Relaxed structures from a DFT study of Rh(acac)3 adsorbed on Rh(111) precovered with 3.8 NH per nm²

They can include metastable forms and reference structures, such as a clean host or a free molecule. Learned potentials proposed many of the starting structures, and made any amorphous part.

A slab (H6N6Rh100), relaxed in rev-vdW-DF2 with the first 50 atoms held:
112
Lattice="13.4753 0 0 -6.7377 11.67 0 0 0 22.5" pbc="T T F"
Rh 0 1.556 6
Rh 2.695 1.556 6
Rh 5.39 1.556 6
Rh 8.085 1.556 6
Rh 10.78 1.556 6
Rh -1.347 3.89 6
Rh 1.348 3.89 6
Rh 4.043 3.89 6
Rh 6.738 3.89 6
Rh 9.433 3.89 6
Rh -2.695 6.224 6
Rh 0 6.224 6
Rh 2.695 6.224 6
Rh 5.39 6.224 6
Rh 8.085 6.224 6
Rh -4.043 8.558 6
Rh -1.347 8.558 6
Rh 1.348 8.558 6
Rh 4.043 8.558 6
Rh 6.738 8.558 6
Rh -5.39 10.892 6
Rh -2.695 10.892 6
Rh 0 10.892 6
Rh 2.695 10.892 6
Rh 5.39 10.892 6
Rh 1.348 0.778 8.2
Rh 4.043 0.778 8.2
Rh 6.738 0.778 8.2
Rh 9.433 0.778 8.2
Rh 12.128 0.778 8.2
Rh 0 3.112 8.2
Rh 2.695 3.112 8.2
Rh 5.39 3.112 8.2
Rh 8.085 3.112 8.2
Rh 10.78 3.112 8.2
Rh -1.347 5.446 8.2
Rh 1.348 5.446 8.2
Rh 4.043 5.446 8.2
Rh 6.738 5.446 8.2
Rh 9.433 5.446 8.2
Rh -2.695 7.78 8.2
Rh 0 7.78 8.2
Rh 2.695 7.78 8.2
Rh 5.39 7.78 8.2
Rh 8.085 7.78 8.2
Rh -4.043 10.114 8.2
Rh -1.347 10.114 8.2
Rh 1.348 10.114 8.2
Rh 4.043 10.114 8.2
Rh 6.738 10.114 8.2
Rh 2.695 0.002 10.331
Rh 9.431 2.334 10.335
Rh 0 4.668 10.33
Rh 5.389 4.668 10.331
Rh -4.043 7.002 10.347
Rh 0 9.337 10.335
Rh 5.39 9.336 10.334
Rh -1.35 2.34 10.371
Rh 1.341 2.33 10.381
Rh 4.045 2.333 10.381
Rh 6.737 2.338 10.368
Rh -2.69 4.663 10.381
Rh 2.695 4.676 10.381
Rh 8.079 4.664 10.38
Rh -1.34 7 10.381
Rh 1.342 7.001 10.371
Rh 4.045 7.001 10.369
Rh 6.729 7.001 10.382
Rh -5.393 9.345 10.382
Rh -2.694 9.344 10.38
Rh 2.694 9.343 10.378
Rh -6.735 11.668 10.369
Rh -1.351 11.668 10.368
Rh 1.351 11.668 10.379
Rh 4.036 11.667 10.378
Rh -0.045 1.532 12.526
Rh 5.427 1.535 12.523
Rh -2.728 6.243 12.535
Rh 8.114 6.245 12.532
Rh 2.693 6.276 12.526
Rh -4.047 8.523 12.532
Rh 2.692 10.894 12.5
Rh 10.818 1.548 12.622
Rh 2.693 1.605 12.633
Rh 8.043 1.55 12.626
Rh -1.344 3.899 12.602
Rh 1.389 3.866 12.628
Rh 3.999 3.867 12.633
Rh 6.733 3.898 12.6
Rh 9.427 3.93 12.615
Rh -0.006 6.217 12.602
Rh 5.386 6.217 12.603
Rh -1.385 8.543 12.615
Rh 1.374 8.53 12.622
Rh 4.014 8.536 12.623
Rh 6.775 8.537 12.616
Rh -5.386 10.899 12.603
Rh -2.704 10.892 12.6
Rh -0.016 10.931 12.626
Rh 5.395 10.928 12.623
N 2.696 0.024 13.811
N 9.435 2.333 13.789
N 0.024 4.654 13.809
N 5.37 4.655 13.811
N 0.002 9.334 13.789
N 5.393 9.334 13.789
H 2.695 0.004 14.837
H 9.435 2.34 14.816
H 0.007 4.664 14.836
H 5.387 4.666 14.837
H -0.003 9.331 14.816
H 5.396 9.333 14.816

A slab (H6N6Rh100), relaxed in rev-vdW-DF2 with the first 50 atoms held:
112
Lattice="13.4753 0 0 -6.7377 11.67 0 0 0 22.5" pbc="T T F"
Rh 0 1.556 6
Rh 2.695 1.556 6
Rh 5.39 1.556 6
Rh 8.085 1.556 6
Rh 10.78 1.556 6
Rh -1.347 3.89 6
Rh 1.348 3.89 6
Rh 4.043 3.89 6
Rh 6.738 3.89 6
Rh 9.433 3.89 6
Rh -2.695 6.224 6
Rh 0 6.224 6
Rh 2.695 6.224 6
Rh 5.39 6.224 6
Rh 8.085 6.224 6
Rh -4.043 8.558 6
Rh -1.347 8.558 6
Rh 1.348 8.558 6
Rh 4.043 8.558 6
Rh 6.738 8.558 6
Rh -5.39 10.892 6
Rh -2.695 10.892 6
Rh 0 10.892 6
Rh 2.695 10.892 6
Rh 5.39 10.892 6
Rh 1.348 0.778 8.2
Rh 4.043 0.778 8.2
Rh 6.738 0.778 8.2
Rh 9.433 0.778 8.2
Rh 12.128 0.778 8.2
Rh 0 3.112 8.2
Rh 2.695 3.112 8.2
Rh 5.39 3.112 8.2
Rh 8.085 3.112 8.2
Rh 10.78 3.112 8.2
Rh -1.347 5.446 8.2
Rh 1.348 5.446 8.2
Rh 4.043 5.446 8.2
Rh 6.738 5.446 8.2
Rh 9.433 5.446 8.2
Rh -2.695 7.78 8.2
Rh 0 7.78 8.2
Rh 2.695 7.78 8.2
Rh 5.39 7.78 8.2
Rh 8.085 7.78 8.2
Rh -4.043 10.114 8.2
Rh -1.347 10.114 8.2
Rh 1.348 10.114 8.2
Rh 4.043 10.114 8.2
Rh 6.738 10.114 8.2
Rh 6.736 2.333 10.336
Rh -4.045 7.006 10.338
Rh 2.695 9.337 10.333
Rh -6.735 11.667 10.332
Rh 2.696 0.005 10.379
Rh 5.388 0.008 10.374
Rh 1.353 2.323 10.365
Rh 4.049 2.343 10.366
Rh 9.422 2.33 10.361
Rh 12.124 2.324 10.367
Rh -2.701 4.678 10.364
Rh 0 4.677 10.358
Rh 2.695 4.67 10.351
Rh 5.396 4.667 10.366
Rh 8.088 4.668 10.373
Rh -1.352 7.015 10.379
Rh 1.354 7.008 10.373
Rh 4.042 7.008 10.373
Rh 6.735 7.006 10.374
Rh -2.701 9.335 10.369
Rh 0.005 9.332 10.362
Rh 5.389 9.345 10.369
Rh 8.076 9.33 10.383
Rh 1.331 11.662 10.389
Rh 4.037 11.665 10.38
Rh 2.743 1.582 12.521
Rh 10.747 1.576 12.531
Rh -1.348 3.895 12.537
Rh 1.291 3.86 12.534
Rh 9.469 3.88 12.508
Rh 0.006 6.236 12.536
Rh 6.686 8.53 12.515
Rh 8.117 1.528 12.618
Rh 0.004 1.609 12.625
Rh 5.365 1.599 12.615
Rh 3.997 3.889 12.618
Rh 6.771 3.906 12.621
Rh -2.658 6.21 12.612
Rh 2.662 6.194 12.615
Rh 5.399 6.226 12.638
Rh 8.04 6.191 12.617
Rh 1.369 8.517 12.614
Rh -4.078 8.565 12.629
Rh -1.309 8.552 12.615
Rh 4.079 8.589 12.616
Rh -5.34 10.877 12.614
Rh -2.724 10.898 12.64
Rh -0.025 10.883 12.602
Rh 2.689 10.935 12.618
Rh 5.407 10.912 12.6
N 0.037 0.019 13.791
N 6.762 2.328 13.805
N 4.019 5.442 13.832
N 9.425 6.968 13.79
N 2.705 9.351 13.802
N -1.364 10.107 13.84
H 0.025 0.031 14.818
H 6.759 2.323 14.833
H 9.428 6.96 14.818
H 2.712 9.341 14.829
H 4.005 5.431 14.859
H -1.355 10.101 14.867

A slab (H6N6Rh100), relaxed in rev-vdW-DF2 with the first 50 atoms held:
112
Lattice="13.4753 0 0 -6.7377 11.67 0 0 0 22.5" pbc="T T F"
Rh 0 1.556 6
Rh 2.695 1.556 6
Rh 5.39 1.556 6
Rh 8.085 1.556 6
Rh 10.78 1.556 6
Rh -1.347 3.89 6
Rh 1.348 3.89 6
Rh 4.043 3.89 6
Rh 6.738 3.89 6
Rh 9.433 3.89 6
Rh -2.695 6.224 6
Rh 0 6.224 6
Rh 2.695 6.224 6
Rh 5.39 6.224 6
Rh 8.085 6.224 6
Rh -4.043 8.558 6
Rh -1.347 8.558 6
Rh 1.348 8.558 6
Rh 4.043 8.558 6
Rh 6.738 8.558 6
Rh -5.39 10.892 6
Rh -2.695 10.892 6
Rh 0 10.892 6
Rh 2.695 10.892 6
Rh 5.39 10.892 6
Rh 1.348 0.778 8.2
Rh 4.043 0.778 8.2
Rh 6.738 0.778 8.2
Rh 9.433 0.778 8.2
Rh 12.128 0.778 8.2
Rh 0 3.112 8.2
Rh 2.695 3.112 8.2
Rh 5.39 3.112 8.2
Rh 8.085 3.112 8.2
Rh 10.78 3.112 8.2
Rh -1.347 5.446 8.2
Rh 1.348 5.446 8.2
Rh 4.043 5.446 8.2
Rh 6.738 5.446 8.2
Rh 9.433 5.446 8.2
Rh -2.695 7.78 8.2
Rh 0 7.78 8.2
Rh 2.695 7.78 8.2
Rh 5.39 7.78 8.2
Rh 8.085 7.78 8.2
Rh -4.043 10.114 8.2
Rh -1.347 10.114 8.2
Rh 1.348 10.114 8.2
Rh 4.043 10.114 8.2
Rh 6.738 10.114 8.2
Rh 5.39 0 10.335
Rh 10.781 0.002 10.336
Rh 1.343 2.337 10.324
Rh -2.693 4.667 10.33
Rh 1.346 7.001 10.336
Rh 6.738 7.002 10.332
Rh -0.002 0.008 10.381
Rh 2.694 0.006 10.382
Rh 8.087 0.006 10.379
Rh -1.347 2.336 10.399
Rh 4.036 2.332 10.382
Rh 6.74 2.329 10.356
Rh 9.443 2.333 10.376
Rh -0.002 4.666 10.399
Rh 2.687 4.666 10.381
Rh 5.391 4.67 10.36
Rh 8.088 4.675 10.379
Rh -1.341 6.994 10.376
Rh 4.04 7.01 10.373
Rh 9.428 6.996 10.379
Rh -2.69 9.336 10.356
Rh -0.004 9.332 10.379
Rh 2.695 9.336 10.375
Rh 5.382 9.334 10.373
Rh 8.083 9.334 10.36
Rh 8.082 1.599 12.519
Rh 6.733 3.843 12.531
Rh 4.084 3.919 12.543
Rh -1.386 8.54 12.519
Rh -4.005 8.586 12.531
Rh 4.039 8.56 12.498
Rh -5.395 10.842 12.543
Rh 10.776 1.539 12.601
Rh 0 1.566 12.606
Rh 2.695 1.556 12.601
Rh 5.374 1.591 12.618
Rh -1.37 3.903 12.602
Rh 1.339 3.885 12.606
Rh 9.383 3.878 12.62
Rh 0.013 6.236 12.601
Rh 2.731 6.191 12.623
Rh 5.354 6.207 12.625
Rh 8.071 6.232 12.6
Rh -2.71 6.273 12.62
Rh 1.341 8.611 12.632
Rh 6.734 8.598 12.625
Rh -2.733 10.888 12.618
Rh 0.027 10.877 12.625
Rh 2.646 10.871 12.633
Rh 5.436 10.877 12.623
N 5.387 0.002 13.793
N 1.359 2.327 13.819
N 10.741 4.69 13.799
N 1.377 7.019 13.801
N 6.714 7.015 13.801
N 4.043 11.635 13.801
H 5.364 0.015 14.82
H 1.358 2.328 14.846
H 10.731 4.696 14.825
H 1.368 7.001 14.828
H 6.718 7.013 14.828
H 4.054 11.653 14.828

A slab (H6N6Rh100), relaxed in rev-vdW-DF2 with the first 50 atoms held:
112
Lattice="13.4753 0 0 -6.7377 11.67 0 0 0 22.5" pbc="T T F"
Rh 0 1.556 6
Rh 2.695 1.556 6
Rh 5.39 1.556 6
Rh 8.085 1.556 6
Rh 10.78 1.556 6
Rh -1.347 3.89 6
Rh 1.348 3.89 6
Rh 4.043 3.89 6
Rh 6.738 3.89 6
Rh 9.433 3.89 6
Rh -2.695 6.224 6
Rh 0 6.224 6
Rh 2.695 6.224 6
Rh 5.39 6.224 6
Rh 8.085 6.224 6
Rh -4.043 8.558 6
Rh -1.347 8.558 6
Rh 1.348 8.558 6
Rh 4.043 8.558 6
Rh 6.738 8.558 6
Rh -5.39 10.892 6
Rh -2.695 10.892 6
Rh 0 10.892 6
Rh 2.695 10.892 6
Rh 5.39 10.892 6
Rh 1.348 0.778 8.2
Rh 4.043 0.778 8.2
Rh 6.738 0.778 8.2
Rh 9.433 0.778 8.2
Rh 12.128 0.778 8.2
Rh 0 3.112 8.2
Rh 2.695 3.112 8.2
Rh 5.39 3.112 8.2
Rh 8.085 3.112 8.2
Rh 10.78 3.112 8.2
Rh -1.347 5.446 8.2
Rh 1.348 5.446 8.2
Rh 4.043 5.446 8.2
Rh 6.738 5.446 8.2
Rh 9.433 5.446 8.2
Rh -2.695 7.78 8.2
Rh 0 7.78 8.2
Rh 2.695 7.78 8.2
Rh 5.39 7.78 8.2
Rh 8.085 7.78 8.2
Rh -4.043 10.114 8.2
Rh -1.347 10.114 8.2
Rh 1.348 10.114 8.2
Rh 4.043 10.114 8.2
Rh 6.738 10.114 8.2
Rh 2.693 -0.001 10.329
Rh 9.431 2.335 10.337
Rh 5.39 4.67 10.329
Rh -0.002 9.337 10.336
Rh 5.392 9.335 10.335
Rh 10.775 0 10.379
Rh 1.345 2.324 10.365
Rh 4.048 2.33 10.383
Rh 6.738 2.339 10.369
Rh 12.119 2.341 10.369
Rh 0.001 4.668 10.352
Rh 2.703 4.675 10.365
Rh 8.078 4.666 10.377
Rh 10.777 4.665 10.368
Rh -4.042 7.002 10.357
Rh -1.346 7.006 10.369
Rh 1.338 7.006 10.369
Rh 4.045 7.003 10.375
Rh 6.733 7.001 10.386
Rh -5.392 9.34 10.386
Rh -2.697 9.343 10.377
Rh 2.693 9.34 10.38
Rh -6.738 11.668 10.375
Rh -1.351 11.668 10.369
Rh 1.353 11.667 10.376
Rh 5.425 1.536 12.524
Rh -0.046 1.586 12.53
Rh 1.398 3.861 12.536
Rh 2.646 6.249 12.53
Rh 8.133 6.236 12.532
Rh -4.029 8.51 12.532
Rh 2.695 10.893 12.501
Rh 8.04 1.541 12.626
Rh 2.686 1.604 12.633
Rh 10.82 1.552 12.62
Rh -1.311 3.889 12.617
Rh 3.996 3.874 12.633
Rh 6.727 3.898 12.601
Rh 9.39 3.898 12.617
Rh -2.706 6.23 12.644
Rh 0.019 6.193 12.617
Rh 5.381 6.218 12.603
Rh 1.37 8.526 12.62
Rh 4.015 8.532 12.621
Rh 6.779 8.534 12.618
Rh -1.375 8.591 12.617
Rh -5.389 10.903 12.602
Rh -2.708 10.897 12.601
Rh -0.009 10.937 12.626
Rh 5.399 10.928 12.621
N 2.693 0.025 13.81
N 9.431 2.309 13.797
N 5.368 4.658 13.809
N -1.342 5.443 13.835
N 0.02 9.349 13.798
N 5.396 9.332 13.789
H 2.696 0.017 14.837
H 9.426 2.315 14.824
H 5.376 4.659 14.837
H 5.403 9.328 14.816
H 0.013 9.35 14.825
H -1.339 5.441 14.862

A slab (C15H27N6O6Rh101), relaxed in rev-vdW-DF2 with the first 50 atoms held:
155
Lattice="13.4753 0 0 -6.7377 11.67 0 0 0 27.5" pbc="T T F"
Rh 0 1.556 6
Rh 2.695 1.556 6
Rh 5.39 1.556 6
Rh 8.085 1.556 6
Rh 10.78 1.556 6
Rh -1.347 3.89 6
Rh 1.348 3.89 6
Rh 4.043 3.89 6
Rh 6.738 3.89 6
Rh 9.433 3.89 6
Rh -2.695 6.224 6
Rh 0 6.224 6
Rh 2.695 6.224 6
Rh 5.39 6.224 6
Rh 8.085 6.224 6
Rh -4.043 8.558 6
Rh -1.347 8.558 6
Rh 1.348 8.558 6
Rh 4.043 8.558 6
Rh 6.738 8.558 6
Rh -5.39 10.892 6
Rh -2.695 10.892 6
Rh 0 10.892 6
Rh 2.695 10.892 6
Rh 5.39 10.892 6
Rh 1.348 0.778 8.2
Rh 4.043 0.778 8.2
Rh 6.738 0.778 8.2
Rh 9.433 0.778 8.2
Rh 12.128 0.778 8.2
Rh 0 3.112 8.2
Rh 2.695 3.112 8.2
Rh 5.39 3.112 8.2
Rh 8.085 3.112 8.2
Rh 10.78 3.112 8.2
Rh -1.347 5.446 8.2
Rh 1.348 5.446 8.2
Rh 4.043 5.446 8.2
Rh 6.738 5.446 8.2
Rh 9.433 5.446 8.2
Rh -2.695 7.78 8.2
Rh 0 7.78 8.2
Rh 2.695 7.78 8.2
Rh 5.39 7.78 8.2
Rh 8.085 7.78 8.2
Rh -4.043 10.114 8.2
Rh -1.347 10.114 8.2
Rh 1.348 10.114 8.2
Rh 4.043 10.114 8.2
Rh 6.738 10.114 8.2
Rh 1.354 2.333 10.341
Rh -1.353 7.001 10.324
Rh -0.006 0.02 10.428
Rh 2.693 0.01 10.38
Rh 5.377 0.007 10.351
Rh -1.345 2.33 10.363
Rh 4.058 2.344 10.392
Rh 6.732 2.337 10.403
Rh 9.433 2.331 10.352
Rh -2.686 4.67 10.367
Rh -0.004 4.658 10.387
Rh 2.71 4.662 10.38
Rh 5.398 4.661 10.361
Rh 8.083 4.666 10.37
Rh 1.34 7.004 10.362
Rh 4.033 7.021 10.369
Rh 6.726 6.99 10.381
Rh 9.415 6.998 10.411
Rh -2.699 9.332 10.382
Rh -0.016 9.343 10.371
Rh 2.685 9.35 10.361
Rh 5.379 9.344 10.365
Rh 8.074 9.337 10.355
Rh 1.333 11.668 10.353
Rh 4.06 11.664 10.381
Rh 9.447 3.934 12.495
Rh 2.658 6.242 12.52
Rh 5.341 6.274 12.501
Rh 6.718 8.521 12.513
Rh 1.347 8.599 12.506
Rh 2.72 1.606 12.565
Rh 5.399 1.565 12.589
Rh 8.097 1.572 12.58
Rh -1.357 3.881 12.585
Rh 1.381 3.957 12.61
Rh -2.72 6.208 12.606
Rh 0.038 6.207 12.631
Rh 8.086 6.24 12.596
Rh -1.323 8.516 12.594
Rh -4.06 8.558 12.599
Rh 3.954 8.58 12.631
Rh -5.382 10.881 12.594
Rh -0.026 10.852 12.614
Rh 2.656 10.889 12.579
Rh 0.025 1.528 12.742
Rh 10.776 1.522 12.702
Rh 6.804 3.878 12.707
Rh 4.127 3.963 12.674
Rh 5.453 10.771 12.667
Rh -2.697 10.893 12.743
N 1.469 2.405 13.825
N -1.348 6.964 13.813
N 5.468 0.052 13.869
N 9.355 0.746 13.854
N -1.376 2.393 13.867
N -4.123 10.059 13.869
O 4.863 6.044 14.517
O 6.463 8.726 14.529
C 4.755 4.645 14.628
C 5.533 9.784 14.61
C 6.054 3.958 14.722
C 7.373 4.542 14.732
O 7.639 5.895 14.71
C 4.126 9.294 14.696
H 3.39 10.119 14.669
H -1.37 6.964 14.84
H 5.518 0.057 14.896
H 9.328 0.718 14.882
H 1.497 2.448 14.852
H -1.348 2.452 14.894
H 9.462 3.98 14.939
H -4.228 9.978 14.889
H 5.999 2.948 15.143
H 2.707 4.652 15.315
H 8.296 2.709 15.436
C 8.486 3.791 15.427
H 1.638 8.935 15.498
H 6.969 11.178 15.453
C 3.679 4.234 15.616
H 3.6 3.136 15.655
Rh 6.219 7.032 15.694
C 5.958 10.8 15.661
H 5.26 11.651 15.674
H 1.967 7.214 15.822
C 3.727 8.409 15.763
C 2.265 8.244 16.08
H 8.566 4.169 16.463
O 4.532 7.797 16.539
H 3.943 4.614 16.618
H 5.953 10.316 16.656
O 7.62 8.031 16.758
O 6.072 5.531 17.039
H 2.101 8.38 17.16
H -3.366 8.418 17.619
C 8.161 7.56 17.814
C 6.803 5.467 18.091
H 6.659 3.345 18.351
C -4.186 8.403 18.355
C 7.802 6.372 18.477
H -4.528 9.44 18.482
C 6.518 4.259 18.949
H 5.465 4.278 19.268
H -3.802 8.024 19.309
H 8.349 6.135 19.388
H 7.163 4.216 19.833

A slab (C15H27N6O6Rh101), relaxed in rev-vdW-DF2 with the first 50 atoms held:
155
Lattice="13.4753 0 0 -6.7377 11.67 0 0 0 27.5" pbc="T T F"
Rh 0 1.556 6
Rh 2.695 1.556 6
Rh 5.39 1.556 6
Rh 8.085 1.556 6
Rh 10.78 1.556 6
Rh -1.347 3.89 6
Rh 1.348 3.89 6
Rh 4.043 3.89 6
Rh 6.738 3.89 6
Rh 9.433 3.89 6
Rh -2.695 6.224 6
Rh 0 6.224 6
Rh 2.695 6.224 6
Rh 5.39 6.224 6
Rh 8.085 6.224 6
Rh -4.043 8.558 6
Rh -1.347 8.558 6
Rh 1.348 8.558 6
Rh 4.043 8.558 6
Rh 6.738 8.558 6
Rh -5.39 10.892 6
Rh -2.695 10.892 6
Rh 0 10.892 6
Rh 2.695 10.892 6
Rh 5.39 10.892 6
Rh 1.348 0.778 8.2
Rh 4.043 0.778 8.2
Rh 6.738 0.778 8.2
Rh 9.433 0.778 8.2
Rh 12.128 0.778 8.2
Rh 0 3.112 8.2
Rh 2.695 3.112 8.2
Rh 5.39 3.112 8.2
Rh 8.085 3.112 8.2
Rh 10.78 3.112 8.2
Rh -1.347 5.446 8.2
Rh 1.348 5.446 8.2
Rh 4.043 5.446 8.2
Rh 6.738 5.446 8.2
Rh 9.433 5.446 8.2
Rh -2.695 7.78 8.2
Rh 0 7.78 8.2
Rh 2.695 7.78 8.2
Rh 5.39 7.78 8.2
Rh 8.085 7.78 8.2
Rh -4.043 10.114 8.2
Rh -1.347 10.114 8.2
Rh 1.348 10.114 8.2
Rh 4.043 10.114 8.2
Rh 6.738 10.114 8.2
Rh 8.081 0.003 10.334
Rh -1.341 2.329 10.333
Rh 1.351 2.333 10.339
Rh -1.355 7.006 10.327
Rh -0.005 0.013 10.425
Rh 2.692 0.009 10.38
Rh 5.382 0.012 10.367
Rh 4.048 2.346 10.385
Rh 6.732 2.333 10.402
Rh 9.439 2.328 10.364
Rh -2.691 4.672 10.373
Rh -0.005 4.659 10.386
Rh 2.707 4.66 10.379
Rh 5.395 4.663 10.36
Rh 8.081 4.664 10.371
Rh 1.335 7.007 10.359
Rh 4.032 7.015 10.369
Rh 6.726 6.989 10.383
Rh 9.414 6.995 10.408
Rh -2.695 9.332 10.384
Rh 2.681 9.348 10.357
Rh 5.377 9.34 10.363
Rh 8.073 9.334 10.353
Rh -0.015 9.363 10.405
Rh 4.065 11.664 10.389
Rh 9.443 3.892 12.5
Rh 2.655 6.235 12.519
Rh 5.34 6.271 12.502
Rh 6.713 8.521 12.515
Rh 1.347 8.553 12.505
Rh 10.79 1.541 12.566
Rh 2.704 1.607 12.569
Rh 5.366 1.583 12.583
Rh 8.117 1.593 12.58
Rh -1.359 3.888 12.597
Rh 1.373 3.952 12.61
Rh -2.727 6.209 12.607
Rh 0.029 6.199 12.631
Rh 8.086 6.237 12.596
Rh -4.074 8.547 12.595
Rh -1.327 8.52 12.601
Rh 3.951 8.571 12.64
Rh -5.395 10.877 12.59
Rh 2.704 10.892 12.55
Rh 6.795 3.885 12.711
Rh 4.122 3.963 12.676
Rh 5.43 10.782 12.667
Rh -2.714 10.874 12.718
Rh 0.015 1.524 12.75
Rh -0.01 10.878 12.772
N 8.205 0.063 13.825
N 1.451 2.406 13.831
N 12.029 2.354 13.838
N -1.352 6.961 13.817
N 5.332 0.102 13.886
N -4.137 10.05 13.863
O 4.861 6.04 14.519
O 6.461 8.727 14.531
C 4.753 4.641 14.631
C 5.533 9.785 14.612
C 6.052 3.954 14.725
C 7.371 4.539 14.733
O 7.636 5.893 14.717
C 4.126 9.3 14.699
H 3.402 10.136 14.67
H -1.368 6.943 14.844
H 5.336 0.138 14.914
H 8.251 0.116 14.852
H 1.482 2.448 14.858
H 12.001 2.395 14.865
H -4.231 9.971 14.884
H 9.466 4.027 14.959
H 5.998 2.945 15.148
H 2.703 4.65 15.315
H 8.338 2.697 15.372
C 8.489 3.784 15.419
H 1.632 8.902 15.45
H 6.968 11.187 15.445
C 3.675 4.232 15.618
H 3.594 3.134 15.658
Rh 6.214 7.03 15.696
C 5.96 10.803 15.66
H 5.256 11.648 15.678
C 3.724 8.415 15.764
H 1.971 7.212 15.906
C 2.261 8.26 16.084
H 8.538 4.116 16.473
O 4.526 7.796 16.538
H 3.937 4.612 16.62
H 5.965 10.317 16.654
O 7.613 8.029 16.763
O 6.064 5.53 17.041
H 2.09 8.478 17.15
H -3.4 8.462 17.624
C 8.147 7.56 17.823
C 6.788 5.468 18.097
H 6.67 3.346 18.367
C -4.206 8.407 18.372
C 7.785 6.373 18.487
H -4.566 9.433 18.539
C 6.498 4.261 18.955
H 5.437 4.265 19.244
H -3.801 8.007 19.308
H 8.326 6.139 19.402
H 7.12 4.234 19.857

A slab (C15H27N6O6Rh101), relaxed in rev-vdW-DF2 with the first 50 atoms held:
155
Lattice="13.4753 0 0 -6.7377 11.67 0 0 0 27.5" pbc="T T F"
Rh 0 1.556 6
Rh 2.695 1.556 6
Rh 5.39 1.556 6
Rh 8.085 1.556 6
Rh 10.78 1.556 6
Rh -1.347 3.89 6
Rh 1.348 3.89 6
Rh 4.043 3.89 6
Rh 6.738 3.89 6
Rh 9.433 3.89 6
Rh -2.695 6.224 6
Rh 0 6.224 6
Rh 2.695 6.224 6
Rh 5.39 6.224 6
Rh 8.085 6.224 6
Rh -4.043 8.558 6
Rh -1.347 8.558 6
Rh 1.348 8.558 6
Rh 4.043 8.558 6
Rh 6.738 8.558 6
Rh -5.39 10.892 6
Rh -2.695 10.892 6
Rh 0 10.892 6
Rh 2.695 10.892 6
Rh 5.39 10.892 6
Rh 1.348 0.778 8.2
Rh 4.043 0.778 8.2
Rh 6.738 0.778 8.2
Rh 9.433 0.778 8.2
Rh 12.128 0.778 8.2
Rh 0 3.112 8.2
Rh 2.695 3.112 8.2
Rh 5.39 3.112 8.2
Rh 8.085 3.112 8.2
Rh 10.78 3.112 8.2
Rh -1.347 5.446 8.2
Rh 1.348 5.446 8.2
Rh 4.043 5.446 8.2
Rh 6.738 5.446 8.2
Rh 9.433 5.446 8.2
Rh -2.695 7.78 8.2
Rh 0 7.78 8.2
Rh 2.695 7.78 8.2
Rh 5.39 7.78 8.2
Rh 8.085 7.78 8.2
Rh -4.043 10.114 8.2
Rh -1.347 10.114 8.2
Rh 1.348 10.114 8.2
Rh 4.043 10.114 8.2
Rh 6.738 10.114 8.2
Rh -1.343 2.331 10.331
Rh 1.351 2.331 10.346
Rh 1.339 11.668 10.347
Rh -0.005 0.015 10.42
Rh 2.698 0.003 10.389
Rh 5.378 0.01 10.396
Rh 4.048 2.349 10.366
Rh 6.735 2.335 10.385
Rh 9.438 2.326 10.369
Rh -2.691 4.674 10.375
Rh -0.002 4.658 10.387
Rh 2.707 4.661 10.375
Rh 5.396 4.668 10.36
Rh 8.084 4.665 10.369
Rh -1.358 7.007 10.355
Rh 1.332 7.003 10.354
Rh 4.033 7.017 10.369
Rh 6.726 6.991 10.383
Rh 9.418 6.995 10.406
Rh -2.7 9.331 10.366
Rh -0.014 9.347 10.377
Rh 5.377 9.342 10.361
Rh 8.071 9.332 10.352
Rh 2.684 9.352 10.357
Rh 4.062 11.662 10.39
Rh 5.362 1.615 12.523
Rh 9.443 3.894 12.501
Rh 2.655 6.235 12.516
Rh 5.343 6.273 12.5
Rh 1.374 8.532 12.494
Rh 6.712 8.527 12.513
Rh 10.793 1.544 12.566
Rh 2.759 1.589 12.595
Rh 8.097 1.596 12.581
Rh -1.355 3.886 12.595
Rh 1.383 3.939 12.603
Rh -2.721 6.212 12.597
Rh 0.032 6.198 12.621
Rh 8.09 6.242 12.6
Rh -4.088 8.547 12.602
Rh 3.955 8.58 12.638
Rh -5.396 10.89 12.565
Rh 2.689 10.906 12.563
Rh 0.023 1.529 12.74
Rh 6.8 3.889 12.707
Rh 4.121 3.965 12.683
Rh -1.318 8.534 12.726
Rh 5.428 10.79 12.665
Rh 0.011 10.927 12.709
Rh -2.705 10.914 12.784
N 8.166 0.086 13.844
N 1.474 2.39 13.823
N 12.04 2.353 13.837
N -1.353 6.88 13.847
N -4.182 10.06 13.855
N -1.293 10.109 13.925
O 4.859 6.042 14.517
O 6.462 8.731 14.529
C 4.747 4.644 14.631
C 5.537 9.792 14.61
C 6.044 3.95 14.719
C 7.365 4.533 14.728
O 7.631 5.888 14.715
C 4.128 9.31 14.697
H 3.405 10.148 14.668
H 1.495 2.43 14.85
H 8.221 0.12 14.871
H 12.013 2.394 14.864
H -1.368 6.8 14.871
H -4.284 9.961 14.875
H 9.458 4.014 14.955
H -1.291 10.101 14.953
H 5.986 2.938 15.137
H 2.699 4.654 15.316
H 8.325 2.69 15.373
C 8.48 3.777 15.416
H 1.637 8.906 15.431
H 6.972 11.196 15.44
C 3.671 4.238 15.62
H 3.592 3.141 15.666
Rh 6.213 7.031 15.693
C 5.965 10.81 15.656
H 5.26 11.655 15.676
C 3.724 8.423 15.76
H 1.971 7.22 15.906
C 2.26 8.27 16.076
H 8.531 4.112 16.47
O 4.524 7.802 16.534
H 3.933 4.623 16.62
H 5.973 10.324 16.65
O 7.614 8.03 16.76
O 6.063 5.531 17.038
H 2.084 8.499 17.138
H -3.363 8.383 17.652
C 8.146 7.562 17.822
C 6.787 5.47 18.094
H 6.605 3.35 18.352
C -4.202 8.403 18.367
C 7.783 6.375 18.485
H -4.53 9.449 18.454
C 6.494 4.265 18.954
H 5.447 4.305 19.292
H -3.848 8.046 19.34
H 8.323 6.141 19.401
H 7.152 4.209 19.828
